Relaxed point defects in OH26K28 (Cm)

Each is one defect in a periodic cell, named by the atoms that it adds and removes. Nearby atoms may have rearranged, and its site needn't be the most stable one. Unless it was free, the lattice is the bulk crystal's, which may come from another functional.

One K vacancy (H52K55O2, net moment 1 μB), relaxed in r2SCAN+rVV10:
109
Lattice="0 11.2578 0 1.7719 22.5156 -12.4364 -17.781 22.5156 -0.0093" pbc="T T T"
H -7.016 33.773 -12.43
K -7.114 36.774 -12.431
O -7.071 39.402 -12.413
K -7.114 42.03 -12.431
O -15.938 45.031 -12.405
K -0.632 28.144 -11.648
K -0.745 33.773 -11.613
K -9.681 39.402 -11.609
K -9.544 45.031 -11.572
H -0.939 25.404 -11.527
H -0.939 30.885 -11.527
H -9.824 36.528 -11.54
H -9.824 42.276 -11.54
K -3.543 31.167 -10.68
H -3.51 33.773 -10.671
K -3.543 36.38 -10.68
H -12.462 39.402 -10.698
K -12.426 42.043 -10.628
K -12.426 48.02 -10.628
K -6.499 28.144 -9.803
H -6.14 30.905 -9.795
K -6.178 33.773 -9.79
H -6.14 36.642 -9.795
K -15.103 39.402 -9.772
H -15.097 42.234 -9.802
K -15.312 45.031 -9.783
H -15.097 47.828 -9.802
H -8.691 33.773 -9.005
K 0.01 19.702 -8.874
H -0.103 22.516 -8.883
K 0.01 25.329 -8.874
H -0.099 28.144 -8.932
K -8.99 31.046 -8.857
K -8.99 36.501 -8.857
H -8.962 39.402 -8.878
H -11.594 30.806 -8.054
H -11.594 36.741 -8.054
H -2.689 19.637 -8.045
K -2.673 22.516 -7.967
H -2.689 25.394 -8.045
K -11.568 39.402 -7.964
K -2.606 28.144 -7.765
H -5.289 28.144 -7.187
H -5.316 22.516 -7.127
K -5.379 25.33 -7.115
K -5.379 30.959 -7.115
H -14.484 33.773 -7.13
K -14.171 36.494 -7.142
H -14.27 39.402 -7.134
K -14.171 42.311 -7.142
K -8.132 33.773 -6.281
H 0.836 14.098 -6.229
H 0.836 19.675 -6.229
K 0.814 22.516 -6.188
H -8.01 25.331 -6.245
K -8.068 28.144 -6.227
H -8.01 30.958 -6.245
K -16.852 39.402 -6.216
K -10.706 25.258 -5.395
K -10.706 31.031 -5.395
K -1.786 14.045 -5.288
H -1.777 16.887 -5.258
K -1.786 19.729 -5.288
H -1.83 22.516 -5.314
H -10.674 28.144 -5.304
H -10.602 33.773 -5.09
K -13.291 33.773 -4.586
K -13.31 28.144 -4.473
H -13.358 30.969 -4.45
H -13.358 36.578 -4.45
K -4.474 16.887 -4.424
H -4.457 19.68 -4.446
K -4.473 22.516 -4.45
H -4.457 25.351 -4.446
H -7.117 16.887 -3.64
K -7.165 19.726 -3.593
H -7.093 22.516 -3.567
K -7.165 25.305 -3.593
H -15.999 28.144 -3.568
K -15.992 30.955 -3.592
H -16.027 33.773 -3.623
K -15.992 36.591 -3.592
H -0.892 8.43 -2.651
H -0.892 14.086 -2.651
K -0.849 16.887 -2.652
H -9.771 19.701 -2.646
K -9.759 22.516 -2.597
H -9.771 25.33 -2.646
K -9.791 28.144 -2.584
K -0.867 11.258 -2.538
K -3.561 8.44 -1.787
H -3.582 11.258 -1.768
K -3.561 14.075 -1.787
K -12.441 19.72 -1.804
K -12.441 25.311 -1.804
H -12.483 28.144 -1.779
H -3.605 16.887 -1.69
H -12.501 22.516 -1.657
K -6.426 16.887 -1.078
K -15.27 22.516 -1.076
K -6.234 11.258 -0.928
H -6.185 14.119 -0.852
H -6.185 19.654 -0.852
K -15.108 28.144 -0.918
H -15.08 25.285 -0.85
H -15.08 31.004 -0.85
K -17.737 25.141 -0.013
H -17.699 28.144 -0.018
K -17.737 31.148 -0.013
